Relaxed structures from a DFT study of interstitial H in amorphous In-Ga oxide (In:Ga = 1:5)

They can include metastable forms and reference structures, such as a clean host or a free molecule. Learned potentials proposed many of the starting structures, and made any amorphous part.

A periodic cell (Ga60HIn12O108, charge +1), relaxed in r2SCAN:
181
Lattice="12.9607 0 0 0 12.9607 0 0 0 12.9607" pbc="T T T"
O 4.88 11.833 0.122
O 12.907 2.302 0.173
O 3.197 5.096 0.246
Ga 5.346 1.006 0.335
Ga 11.951 3.904 0.382
Ga 8.197 0.229 0.501
O 10.645 10.014 0.475
O 7.777 11.214 0.554
Ga 4.484 6.307 0.802
Ga 3.024 12.264 0.897
O 5.206 2.873 0.958
O 0.511 4.986 0.989
O 10.876 6.857 1.016
O 7.857 7.251 1.099
O 3.531 7.865 1.093
H 8.543 10.902 1.07
Ga 11.36 11.743 1.1
O 2.503 2.8 1.339
Ga 9.379 3.023 1.302
In 12.068 8.68 1.343
O 7.871 4.056 1.405
O 1.039 7.982 1.429
O 5.745 9.443 1.36
Ga 6.106 11.299 1.534
O 4.145 0.553 1.729
O 2.612 10.575 1.714
O 6.678 0.169 1.8
Ga 0.414 1.454 1.755
O 8.849 1.389 1.852
O 1.539 12.945 1.927
O 10.806 4.053 2.011
O 5.692 5.615 1.974
O 11.807 0.501 2.08
O 12.549 10.633 2.094
Ga 1.61 4.191 2.187
Ga 6.125 3.863 2.272
Ga 4.12 9.509 2.256
O 9.9 11.665 2.393
Ga 10.525 5.877 2.506
Ga 3.668 2.102 2.575
Ga 1.124 11.308 2.738
Ga 2.075 7.367 2.829
Ga 7.595 7.324 2.902
O 0.509 2.894 3.028
O 2.586 5.543 3.008
O 4.988 11.127 3.045
Ga 7.481 1.045 3.271
O 11.184 8.41 3.326
O 8.005 9.143 3.399
In 9.873 9.97 3.541
O 4.455 3.51 3.56
O 8.999 6.193 3.557
O 3.432 8.466 3.582
O 6.898 2.804 3.656
O 11.888 5.699 3.722
In 10.722 0.128 3.766
O 3.366 1.096 4.146
In 11.914 3.617 4.241
O 6.25 7.334 4.178
Ga 4.566 12.524 4.192
O 0.957 7.481 4.275
O 8.858 0.698 4.408
Ga 3.682 5.015 4.465
Ga 12.043 7.351 4.621
O 0.827 11.368 4.557
O 6.235 0.273 4.673
O 9.942 3.797 4.963
Ga 7.116 9.33 5.054
O 10.835 11.182 5.117
O 11.447 1.524 5.178
Ga 6.047 3.09 5.288
Ga 9.521 5.535 5.291
Ga 4.088 8.274 5.293
Ga 3.143 2.187 5.629
O 2.558 3.938 5.573
O 5.448 4.881 5.555
O 3.505 6.51 5.622
Ga 12.524 10.45 5.624
O 7.967 10.912 5.582
O 3.756 11.728 5.588
O 5.416 9.46 5.731
Ga 6.698 6.548 5.773
O 10.768 6.715 5.944
In 9.259 1.986 5.975
Ga 1.439 7.79 6.049
O 7.952 7.993 6.049
O 12.575 8.661 6.002
O 12.829 3.687 6.161
Ga 7.064 12.469 6.164
In 1.904 12.211 6.286
O 4.82 2.235 6.429
O 8.038 5.436 6.419
O 2.749 8.985 6.408
O 7.401 2.756 6.572
Ga 9.592 11.433 6.633
O 2.087 1.259 6.746
Ga 12.071 2.177 6.847
O 0.664 6.344 6.875
O 8.641 0.057 6.969
Ga 1.342 4.609 6.975
Ga 4.473 5.56 7.184
O 5.62 7.001 7.24
O 0.325 11.102 7.158
In 4.383 10.572 7.279
O 9.787 9.688 7.38
O 10.421 2.444 7.635
O 5.901 12.113 7.595
Ga 7.515 4.208 7.706
Ga 8.678 8.288 7.67
In 11.732 7.036 7.768
O 12.9 0.994 7.93
O 10.895 11.793 8.01
O 2.97 5.101 8.073
O 2.706 11.463 8.171
Ga 5.025 2.568 8.264
O 5.719 4.313 8.282
Ga 1.603 1.746 8.525
O 0.993 3.585 8.597
O 9.65 7.06 8.642
Ga 1.284 10.392 8.614
O 12.117 8.85 8.84
O 7.39 9.022 8.786
Ga 10.866 10.14 8.826
Ga 5.889 7.848 8.902
O 4.669 9.306 8.908
O 3.376 2.41 9.023
O 8.786 4.247 9.042
Ga 12.196 12.671 8.973
O 1.762 8.758 9.314
Ga 6.111 12.718 9.323
O 6.14 1.623 9.414
Ga 9.992 2.762 9.385
O 12.479 6.128 9.489
Ga 2.778 4.123 9.663
O 6.939 6.421 9.731
Ga 8.717 5.976 9.807
O 4.453 6.911 9.85
O 0.173 11.3 9.88
Ga 3.429 8.443 10.015
O 7.662 11.936 10.034
O 10.985 0.412 10.14
O 1.52 0.823 10.092
Ga 12.743 4.412 10.12
O 8.746 1.696 10.249
O 11.573 3.022 10.231
Ga 7.726 10.046 10.307
O 4.568 12.286 10.317
O 9.876 10.578 10.353
In 0.167 7.985 10.506
Ga 9.277 12.768 10.549
Ga 5.527 5.494 10.649
Ga 3.096 0.46 10.86
Ga 7.14 2.362 10.902
O 4.184 4.224 10.918
O 1.465 4.326 10.999
O 6.114 9.832 11.255
O 6.827 4.111 11.353
O 11.293 8.032 11.54
Ga 4.608 10.833 11.516
O 9.161 5.854 11.588
O 8.428 8.81 11.564
O 3.42 9.4 11.637
O 1.693 7.156 11.733
Ga 0.658 11.384 11.716
Ga 10.121 9.434 11.821
O 12.073 5.138 11.914
In 11.456 1.312 11.958
O 3.961 1.596 12.049
O 2.371 12.111 12.096
Ga 10.791 6.403 12.187
O 0.637 9.597 12.186
O 6.92 1.104 12.289
O 5.755 6.543 12.329
Ga 1.482 5.489 12.442
O 9.655 12.917 12.387
O 12.345 12.368 12.583
O 10.326 2.962 12.706
Ga 3.803 3.377 12.672
In 6.746 8.511 12.776
In 7.546 5.449 12.921
Ga 2.118 8.617 12.902

A periodic cell (Ga60HIn12O108, charge +1), relaxed in HSE06:
181
Lattice="12.9607 0 0 0 12.9607 0 0 0 12.9607" pbc="T T T"
O 4.865 11.841 0.125
O 12.87 2.277 0.179
O 3.193 5.105 0.23
Ga 5.332 1.03 0.332
Ga 11.933 3.891 0.356
Ga 8.171 0.255 0.484
O 10.699 10 0.48
O 7.792 11.259 0.626
Ga 4.476 6.312 0.801
O 5.202 2.889 0.935
Ga 3.01 12.274 0.904
O 0.502 4.969 0.955
O 10.889 6.869 1.014
O 7.833 7.236 1.114
O 3.544 7.885 1.063
Ga 11.39 11.714 1.137
H 8.546 10.995 1.181
O 2.499 2.815 1.338
Ga 9.36 3.034 1.287
O 7.852 4.065 1.393
O 1.051 7.983 1.432
In 12.087 8.671 1.37
O 5.747 9.472 1.361
Ga 6.09 11.332 1.536
O 4.121 0.573 1.706
O 2.617 10.599 1.741
O 6.644 0.212 1.794
Ga 0.385 1.447 1.762
O 8.829 1.4 1.831
O 1.527 12.955 1.943
O 10.79 4.067 1.97
O 5.646 5.61 1.992
O 11.802 0.472 2.107
O 12.576 10.617 2.124
Ga 1.589 4.193 2.168
Ga 4.119 9.519 2.247
Ga 6.101 3.868 2.262
O 9.922 11.631 2.415
Ga 10.546 5.872 2.493
Ga 3.643 2.099 2.577
Ga 2.069 7.365 2.838
Ga 1.136 11.321 2.763
Ga 7.63 7.324 2.918
O 0.486 2.901 3.013
O 2.554 5.538 3.006
O 4.981 11.145 3.042
Ga 7.473 1.06 3.26
O 11.196 8.401 3.333
O 8.039 9.13 3.432
O 4.43 3.507 3.542
O 6.869 2.805 3.644
O 9.032 6.192 3.554
O 3.442 8.454 3.56
In 9.895 9.951 3.563
O 11.895 5.686 3.719
In 10.714 0.114 3.78
O 3.381 1.09 4.149
O 6.287 7.326 4.184
Ga 4.58 12.524 4.208
In 11.93 3.618 4.258
O 0.956 7.476 4.282
O 8.864 0.727 4.382
Ga 3.672 5.002 4.447
Ga 12.048 7.339 4.626
O 0.84 11.378 4.577
O 6.253 0.257 4.675
O 9.965 3.794 4.959
Ga 7.125 9.313 5.07
O 10.841 11.172 5.127
O 11.447 1.513 5.179
Ga 6.058 3.091 5.29
Ga 9.536 5.529 5.283
Ga 4.08 8.264 5.277
O 5.453 4.868 5.543
Ga 3.152 2.18 5.633
O 2.57 3.929 5.582
O 3.532 6.495 5.595
Ga 12.537 10.46 5.638
O 7.967 10.897 5.6
O 3.767 11.724 5.597
O 5.413 9.441 5.719
Ga 6.702 6.542 5.779
O 10.789 6.696 5.948
In 9.27 1.986 5.962
O 12.577 8.67 5.991
Ga 1.42 7.8 6.055
O 7.945 7.989 6.083
O 12.842 3.669 6.158
Ga 7.074 12.459 6.167
In 1.924 12.203 6.298
O 4.833 2.223 6.417
O 8.046 5.424 6.393
O 2.75 8.965 6.393
O 7.42 2.756 6.554
Ga 9.597 11.42 6.642
O 2.09 1.246 6.741
Ga 12.07 2.167 6.845
O 8.66 0.051 6.941
O 0.659 6.344 6.871
Ga 1.347 4.612 6.973
Ga 4.476 5.542 7.156
O 5.625 6.977 7.246
O 0.346 11.105 7.165
In 4.399 10.56 7.268
O 9.777 9.688 7.4
O 10.419 2.441 7.622
O 5.914 12.099 7.598
Ga 7.52 4.207 7.686
Ga 8.675 8.288 7.696
In 11.727 7.024 7.776
O 12.9 1 7.94
O 10.908 11.776 8.015
O 2.974 5.123 8.065
O 5.729 4.296 8.247
O 2.727 11.442 8.16
Ga 5.03 2.564 8.25
Ga 1.613 1.755 8.517
O 1 3.591 8.585
O 9.644 7.042 8.64
Ga 1.294 10.411 8.63
O 12.108 8.837 8.836
O 7.397 8.998 8.83
Ga 10.865 10.13 8.837
Ga 5.887 7.833 8.903
O 4.679 9.297 8.887
O 3.377 2.446 8.987
O 8.785 4.252 9.024
Ga 12.191 12.677 8.976
O 1.76 8.774 9.322
Ga 6.102 12.706 9.325
O 6.127 1.611 9.408
Ga 9.99 2.774 9.369
O 12.484 6.129 9.482
Ga 2.782 4.138 9.647
O 6.932 6.405 9.731
Ga 8.707 5.966 9.809
O 4.458 6.933 9.875
O 0.178 11.315 9.888
Ga 3.435 8.464 10.002
O 7.661 11.931 10.029
O 10.976 0.408 10.145
O 1.556 0.818 10.066
Ga 12.738 4.413 10.112
O 8.731 1.71 10.218
O 11.564 3.033 10.211
Ga 7.737 10.043 10.333
O 4.567 12.277 10.329
O 9.87 10.551 10.355
In 0.164 7.983 10.496
Ga 9.251 12.8 10.532
Ga 5.521 5.507 10.667
Ga 3.097 0.448 10.877
Ga 7.127 2.367 10.886
O 4.178 4.239 10.912
O 1.462 4.339 10.978
O 6.828 4.114 11.346
O 6.125 9.837 11.282
O 11.288 8.03 11.517
Ga 4.62 10.83 11.53
O 9.153 5.872 11.591
O 8.428 8.843 11.624
O 3.415 9.416 11.621
O 1.667 7.155 11.731
Ga 0.648 11.382 11.728
Ga 10.134 9.436 11.837
O 12.044 5.128 11.902
In 11.42 1.283 11.976
O 3.954 1.609 12.038
O 2.346 12.129 12.114
Ga 10.79 6.413 12.186
O 0.648 9.597 12.181
O 6.899 1.115 12.274
O 5.765 6.541 12.344
Ga 1.484 5.484 12.427
O 9.615 12.938 12.359
O 12.325 12.353 12.598
O 10.31 2.941 12.696
Ga 3.8 3.387 12.666
In 6.747 8.515 12.804
In 7.547 5.451 12.913
Ga 2.119 8.606 12.885

A periodic cell (Ga60HIn12O108, charge +1), relaxed in r2SCAN:
181
Lattice="12.9607 0 0 0 12.9607 0 0 0 12.9607" pbc="T T T"
In 7.499 5.531 0.031
O 12.874 2.356 0.192
O 3.526 4.901 0.187
O 4.926 11.808 0.196
Ga 5.522 0.87 0.439
Ga 12.02 3.972 0.399
O 10.507 9.834 0.528
Ga 4.554 6.342 0.793
O 0.659 5.001 0.885
O 7.783 10.721 0.893
Ga 11.383 12.042 0.925
Ga 3.074 12.284 0.929
Ga 8.489 12.692 0.931
O 10.83 6.854 1.009
O 5.293 2.792 1.115
O 7.896 7.371 1.125
O 3.397 7.704 1.12
Ga 9.311 2.987 1.279
O 5.512 9.324 1.35
O 0.995 8.047 1.392
In 12.055 8.704 1.408
O 7.901 4.13 1.473
O 2.271 2.653 1.62
Ga 6.11 11.135 1.632
O 2.563 10.585 1.681
O 4.233 0.538 1.79
Ga 0.533 1.561 1.814
O 10.746 4.101 1.82
O 12.497 10.761 1.841
O 1.581 0.003 1.908
O 8.835 1.394 1.904
O 5.879 5.708 1.917
O 6.817 12.922 1.916
O 11.909 0.557 2.13
O 9.852 11.861 2.212
Ga 1.535 4.202 2.279
Ga 4.001 9.554 2.346
In 9.322 9.845 2.344
Ga 6.184 3.902 2.364
Ga 10.317 5.866 2.447
Ga 3.781 2.192 2.498
Ga 1.03 11.354 2.643
Ga 2.014 7.357 2.775
Ga 7.3 7.208 2.887
O 0.265 3.055 3.036
O 2.538 5.554 3.016
O 4.947 11.095 3.103
O 10.939 8.592 3.216
Ga 7.518 1.044 3.33
O 7.729 9.051 3.363
O 4.508 3.663 3.464
O 8.805 6.152 3.544
O 3.325 8.453 3.606
O 6.913 2.797 3.74
O 11.625 5.769 3.728
In 10.782 0.073 3.792
O 3.473 1.21 4.129
O 0.772 7.488 4.146
Ga 4.577 12.596 4.147
O 6.017 7.189 4.223
In 11.814 3.702 4.348
O 8.906 0.665 4.434
Ga 3.676 5.021 4.46
Ga 11.803 7.51 4.505
O 0.766 11.367 4.473
O 6.237 0.317 4.712
O 9.855 3.821 5.015
Ga 7.106 9.389 5.074
O 11.438 1.567 5.235
O 10.84 11.38 5.153
Ga 9.447 5.58 5.274
Ga 4.069 8.227 5.298
Ga 6.091 3.049 5.389
O 2.54 3.907 5.531
O 5.45 4.819 5.611
O 3.482 6.469 5.623
Ga 12.408 10.513 5.554
O 3.751 11.806 5.551
Ga 3.166 2.175 5.66
O 5.376 9.452 5.728
O 7.881 10.942 5.654
Ga 6.658 6.52 5.79
O 10.651 6.812 5.936
Ga 1.322 7.832 5.897
O 12.485 8.714 5.908
In 9.288 1.942 6.012
O 7.881 7.979 6.008
O 12.783 3.743 6.237
In 1.864 12.186 6.199
Ga 7.044 12.52 6.215
O 2.663 8.971 6.338
O 4.822 2.219 6.513
O 8.022 5.457 6.497
Ga 9.561 11.426 6.549
O 2.071 1.236 6.745
O 7.442 2.726 6.65
O 0.659 6.375 6.826
Ga 12.086 2.183 6.889
Ga 1.356 4.637 6.94
O 8.635 0.067 6.998
O 0.264 11.131 7.11
Ga 4.491 5.508 7.177
O 5.567 7.001 7.234
In 4.389 10.653 7.222
O 9.775 9.657 7.333
Ga 8.689 8.241 7.597
O 10.434 2.429 7.699
In 11.744 7.057 7.706
O 5.897 12.169 7.651
Ga 7.545 4.191 7.767
O 12.907 0.997 8.003
O 2.983 5.05 8.035
O 10.799 11.758 8.018
O 2.67 11.475 8.096
O 5.74 4.279 8.291
Ga 5.084 2.531 8.352
Ga 1.617 1.712 8.528
Ga 1.267 10.36 8.515
O 1.079 3.546 8.568
O 9.653 7.049 8.635
O 7.402 9.021 8.727
Ga 5.872 7.927 8.819
O 12.146 8.861 8.803
Ga 10.822 10.086 8.792
O 4.691 9.42 8.867
Ga 12.159 12.556 8.862
O 3.426 2.239 9.145
O 8.781 4.197 9.159
O 1.772 8.772 9.289
Ga 10.039 2.698 9.449
O 12.514 6.147 9.441
Ga 6.211 12.712 9.385
O 6.268 1.621 9.479
Ga 2.738 4.064 9.598
O 6.926 6.4 9.674
Ga 8.712 5.992 9.807
O 4.437 7.058 9.791
O 0.306 11.363 9.823
Ga 3.445 8.59 9.984
O 7.795 11.938 10.067
O 11.114 0.403 10.169
O 11.717 2.994 10.184
Ga 12.744 4.51 10.186
Ga 7.672 10.061 10.249
O 1.477 1.07 10.315
O 4.604 12.342 10.325
O 10.06 10.624 10.41
O 8.901 1.683 10.516
In 0.204 7.957 10.492
Ga 5.451 5.724 10.602
O 4.235 4.346 10.678
Ga 9.483 12.669 10.764
Ga 3.219 0.625 10.883
O 1.48 4.3 10.984
Ga 7.186 2.202 11.085
O 6.111 9.906 11.259
In 12.544 1.343 11.398
O 8.435 8.81 11.429
O 11.286 7.982 11.469
O 9.072 5.862 11.607
O 3.421 9.441 11.649
Ga 4.592 10.902 11.557
O 6.522 3.859 11.717
O 1.762 7.07 11.719
Ga 0.821 11.323 11.653
Ga 10.131 9.383 11.785
H 9.778 2.345 11.95
O 11.926 5.081 11.883
O 4.215 1.661 12.051
O 0.679 9.549 12.07
O 2.502 12.171 12.06
Ga 10.726 6.407 12.2
O 5.775 6.598 12.293
O 7.051 0.915 12.393
Ga 4.609 3.475 12.351
Ga 1.826 5.376 12.442
O 12.587 12.441 12.469
O 10.115 2.984 12.602
O 9.797 12.587 12.601
Ga 2.12 8.554 12.869
In 6.908 8.785 12.88

A periodic cell (Ga60HIn12O108, charge +1), relaxed in HSE06:
181
Lattice="12.9607 0 0 0 12.9607 0 0 0 12.9607" pbc="T T T"
In 7.476 5.533 0.033
O 12.849 2.349 0.184
O 3.517 4.891 0.161
O 4.912 11.817 0.2
Ga 5.508 0.883 0.43
Ga 11.999 3.967 0.381
O 10.494 9.815 0.552
Ga 4.54 6.329 0.786
O 0.648 4.987 0.853
O 7.774 10.737 0.929
Ga 11.384 12.069 0.933
Ga 3.057 12.297 0.936
Ga 8.478 12.708 0.935
O 10.836 6.867 1.012
O 5.279 2.79 1.101
O 7.865 7.366 1.122
O 3.379 7.686 1.102
Ga 9.29 3.001 1.267
O 0.988 8.072 1.397
In 12.052 8.717 1.424
O 5.492 9.356 1.351
O 7.879 4.135 1.463
O 2.243 2.654 1.642
Ga 6.092 11.167 1.637
O 2.561 10.614 1.713
O 4.214 0.553 1.765
Ga 0.515 1.574 1.813
O 10.726 4.116 1.79
O 12.494 10.778 1.835
O 1.562 0.019 1.905
O 8.819 1.408 1.891
O 5.854 5.696 1.907
O 6.808 12.939 1.924
O 11.905 0.56 2.147
O 9.854 11.878 2.22
Ga 1.507 4.211 2.264
Ga 6.158 3.902 2.353
Ga 10.342 5.864 2.442
Ga 3.998 9.589 2.365
In 9.343 9.875 2.372
Ga 3.767 2.193 2.49
Ga 1.019 11.375 2.646
Ga 2.013 7.366 2.767
Ga 7.345 7.216 2.898
O 0.228 3.077 3.018
O 2.5 5.555 3.015
O 4.943 11.122 3.111
O 10.949 8.604 3.223
Ga 7.52 1.056 3.33
O 4.478 3.675 3.429
O 7.771 9.051 3.377
O 8.837 6.152 3.54
O 3.339 8.447 3.591
O 6.875 2.789 3.73
O 11.633 5.768 3.733
In 10.783 0.079 3.805
O 3.508 1.211 4.132
O 0.772 7.497 4.141
O 6.068 7.188 4.219
Ga 4.601 12.603 4.178
O 8.922 0.703 4.421
In 11.828 3.712 4.372
Ga 3.657 5.011 4.438
Ga 11.805 7.514 4.505
O 0.775 11.381 4.475
O 6.264 0.302 4.727
O 9.88 3.824 5.028
Ga 7.114 9.369 5.082
O 11.444 1.566 5.245
O 10.852 11.382 5.154
Ga 9.461 5.58 5.272
Ga 4.054 8.223 5.294
Ga 6.112 3.047 5.4
O 2.552 3.898 5.536
O 5.461 4.804 5.594
O 3.512 6.454 5.598
Ga 12.425 10.524 5.554
O 3.769 11.8 5.564
Ga 3.184 2.169 5.663
O 5.376 9.432 5.724
O 7.891 10.924 5.661
Ga 6.665 6.512 5.792
O 10.668 6.802 5.939
Ga 1.298 7.836 5.896
O 12.482 8.726 5.895
In 9.308 1.941 6.016
O 7.88 7.974 6.038
O 12.798 3.731 6.237
In 1.888 12.177 6.199
Ga 7.067 12.502 6.224
O 2.654 8.949 6.327
O 4.84 2.21 6.51
O 8.027 5.443 6.478
O 7.468 2.722 6.644
Ga 9.578 11.412 6.552
O 2.089 1.219 6.738
O 0.652 6.372 6.821
Ga 12.094 2.18 6.896
Ga 1.365 4.639 6.938
O 8.663 0.054 6.979
Ga 4.497 5.48 7.146
O 0.304 11.121 7.099
O 5.569 6.973 7.232
In 4.416 10.649 7.221
O 9.746 9.67 7.382
Ga 8.68 8.241 7.626
O 10.443 2.42 7.706
In 11.736 7.041 7.713
O 5.925 12.145 7.662
Ga 7.557 4.187 7.759
O 12.924 0.995 8
O 2.992 5.057 8.023
O 10.846 11.741 8.001
O 2.699 11.466 8.085
O 5.752 4.257 8.261
Ga 5.095 2.52 8.351
Ga 1.634 1.713 8.517
O 1.1 3.538 8.548
Ga 1.292 10.377 8.518
O 9.634 7.026 8.635
Ga 5.854 7.903 8.81
O 12.126 8.835 8.801
O 7.384 8.992 8.759
Ga 10.836 10.09 8.806
O 4.691 9.407 8.853
Ga 12.168 12.567 8.868
O 3.433 2.249 9.125
O 8.786 4.188 9.155
O 1.762 8.786 9.292
O 12.509 6.148 9.438
Ga 6.211 12.696 9.398
O 6.268 1.6 9.48
Ga 10.043 2.684 9.456
Ga 2.739 4.065 9.578
O 6.908 6.374 9.67
Ga 8.694 5.975 9.814
O 4.426 7.071 9.8
O 0.324 11.376 9.817
Ga 3.439 8.603 9.975
O 7.798 11.914 10.075
O 11.123 0.411 10.169
O 11.724 2.994 10.183
Ga 12.727 4.522 10.201
O 1.492 1.073 10.308
Ga 7.621 10.051 10.263
O 4.603 12.327 10.337
O 10.132 10.657 10.433
O 8.903 1.668 10.516
In 0.192 7.962 10.484
Ga 5.428 5.737 10.607
O 4.236 4.346 10.659
Ga 9.504 12.647 10.775
Ga 3.217 0.607 10.895
O 1.474 4.314 10.958
Ga 7.187 2.18 11.087
O 6.089 9.891 11.293
In 12.566 1.344 11.385
O 11.274 7.991 11.464
O 8.438 8.873 11.455
O 9.05 5.886 11.616
O 3.399 9.446 11.639
Ga 4.579 10.895 11.579
O 6.518 3.826 11.718
O 1.728 7.066 11.716
Ga 0.811 11.32 11.654
Ga 10.145 9.409 11.793
O 11.888 5.083 11.877
O 4.213 1.662 12.036
H 9.768 2.333 11.951
O 0.677 9.548 12.059
O 2.489 12.172 12.07
Ga 10.709 6.426 12.206
Ga 4.617 3.474 12.33
O 5.76 6.563 12.291
O 7.041 0.898 12.395
Ga 1.824 5.37 12.425
O 12.581 12.449 12.461
O 10.091 2.982 12.593
O 9.793 12.579 12.614
Ga 2.107 8.537 12.858
In 6.937 8.838 12.929

A periodic cell (Ga60HIn12O108, charge -1), relaxed in r2SCAN:
181
Lattice="12.9607 0 0 0 12.9607 0 0 0 12.9607" pbc="T T T"
O 5.013 11.8 0.08
O 12.912 2.253 0.246
O 3.308 4.95 0.247
Ga 5.444 0.863 0.264
Ga 11.994 3.882 0.417
O 10.671 9.861 0.56
Ga 4.548 6.265 0.747
O 7.921 10.795 0.941
Ga 3.071 12.129 0.891
O 5.189 2.83 0.984
O 0.59 4.955 0.973
O 10.867 6.813 1.005
Ga 8.641 12.64 1.017
O 7.926 7.303 1.13
O 3.525 7.71 1.07
O 2.793 10.279 1.137
Ga 9.392 2.939 1.263
O 7.9 4 1.339
O 1.068 7.912 1.336
Ga 11.675 11.83 1.26
In 12.154 8.62 1.448
O 5.715 9.319 1.36
O 2.336 2.623 1.543
Ga 6.164 11.171 1.554
O 4.223 0.499 1.659
O 6.86 0.009 1.82
Ga 0.634 1.476 1.831
O 5.855 5.612 1.871
O 1.625 12.797 1.944
O 8.945 1.355 1.952
O 10.777 4.058 1.994
O 12.717 10.591 2.134
O 12.018 0.497 2.248
Ga 6.189 3.83 2.247
Ga 4.074 9.422 2.169
O 10.014 11.819 2.244
Ga 1.585 4.155 2.267
In 9.366 9.807 2.316
Ga 3.797 2.096 2.485
Ga 10.373 5.866 2.474
Ga 2.055 7.325 2.775
Ga 7.373 7.229 2.893
O 2.576 5.517 3.022
O 4.879 11.098 2.962
O 0.411 2.966 3.113
Ga 1.153 11.342 3.062
O 10.925 8.516 3.183
Ga 7.538 1.001 3.303
O 7.8 9.054 3.394
O 4.523 3.558 3.503
O 8.844 6.149 3.545
O 3.425 8.384 3.522
O 6.927 2.763 3.647
H 2.32 10.555 3.659
O 11.668 5.791 3.774
In 10.876 0.051 3.924
O 3.424 1.134 4.082
O 0.808 7.523 4.133
Ga 4.516 12.49 4.144
O 6.059 7.181 4.18
In 11.823 3.679 4.269
O 8.908 0.627 4.449
Ga 3.705 5.006 4.463
Ga 11.825 7.535 4.525
O 6.201 0.242 4.642
O 0.323 11.902 4.682
O 9.877 3.847 5.016
Ga 7.125 9.421 5.082
O 11.408 1.626 5.238
Ga 4.088 8.24 5.233
O 10.675 11.347 5.223
Ga 6.044 3.086 5.262
Ga 9.492 5.602 5.28
Ga 3.132 2.169 5.591
O 2.556 3.93 5.552
O 5.434 4.852 5.581
O 3.498 6.491 5.603
O 3.654 11.818 5.587
O 5.37 9.489 5.659
Ga 12.286 10.614 5.68
O 7.834 10.961 5.737
Ga 6.67 6.558 5.774
Ga 1.314 7.907 5.89
O 12.497 8.793 5.851
In 9.249 1.976 5.988
O 10.662 6.86 5.958
O 7.891 8.018 6.019
O 12.774 3.79 6.197
Ga 6.972 12.542 6.211
O 2.702 8.999 6.281
In 1.763 12.251 6.292
O 4.815 2.215 6.391
O 8.027 5.495 6.45
O 7.392 2.791 6.559
O 2.031 1.302 6.717
Ga 9.485 11.484 6.661
O 0.649 6.439 6.809
Ga 12.056 2.254 6.89
Ga 1.329 4.682 6.939
O 8.54 0.125 7.038
Ga 4.453 5.591 7.168
O 5.59 7.036 7.219
In 4.308 10.605 7.209
O 0.254 11.068 7.195
O 9.803 9.71 7.363
Ga 8.72 8.287 7.6
O 5.795 12.175 7.61
O 10.392 2.467 7.666
Ga 7.508 4.239 7.7
In 11.75 7.059 7.754
O 12.862 1.022 7.959
O 2.933 5.176 8.046
O 2.637 11.468 8.145
O 10.817 11.825 8.072
Ga 5.027 2.586 8.214
O 5.708 4.339 8.267
Ga 1.592 1.776 8.508
O 0.998 3.622 8.575
O 9.688 7.095 8.632
Ga 1.22 10.398 8.626
O 7.447 9.037 8.747
O 12.154 8.872 8.829
O 4.685 9.35 8.83
Ga 10.868 10.142 8.822
Ga 5.923 7.912 8.851
O 3.37 2.461 8.959
O 8.785 4.301 9.034
Ga 12.099 12.725 9.014
O 1.778 8.768 9.278
Ga 6.119 12.747 9.33
O 6.14 1.659 9.36
Ga 9.991 2.83 9.41
O 12.513 6.139 9.473
Ga 2.756 4.157 9.603
O 6.976 6.458 9.664
Ga 8.747 6.028 9.797
O 4.498 6.96 9.797
Ga 3.455 8.476 9.947
O 0.142 11.367 9.887
O 7.7 11.964 9.992
O 1.542 0.879 10.086
Ga 12.761 4.434 10.143
O 10.9 0.436 10.219
O 11.603 3.036 10.199
O 8.709 1.822 10.274
Ga 7.858 10.044 10.269
O 4.575 12.299 10.304
O 9.883 10.46 10.372
In 0.233 7.976 10.52
Ga 5.574 5.569 10.595
Ga 9.121 0.006 10.68
O 4.223 4.29 10.795
Ga 3.106 0.47 10.851
Ga 7.06 2.405 10.917
O 1.503 4.365 10.987
O 6.229 9.868 11.208
O 6.766 4.161 11.387
O 11.341 7.977 11.518
O 8.48 8.71 11.534
O 3.508 9.411 11.544
Ga 4.695 10.829 11.473
O 9.184 5.829 11.574
O 1.789 7.169 11.737
Ga 0.704 11.392 11.693
Ga 10.163 9.348 11.844
O 12.091 5.097 11.926
In 11.476 1.275 12.022
O 4 1.613 12.005
O 0.677 9.6 12.084
O 2.387 12.159 12.075
O 6.872 1.098 12.156
Ga 10.822 6.364 12.186
O 5.804 6.588 12.289
Ga 4.054 3.394 12.468
Ga 1.602 5.501 12.461
O 9.611 12.891 12.456
O 12.369 12.334 12.595
O 10.37 2.938 12.693
In 6.83 8.585 12.779
In 7.571 5.489 12.936
Ga 2.212 8.757 12.909
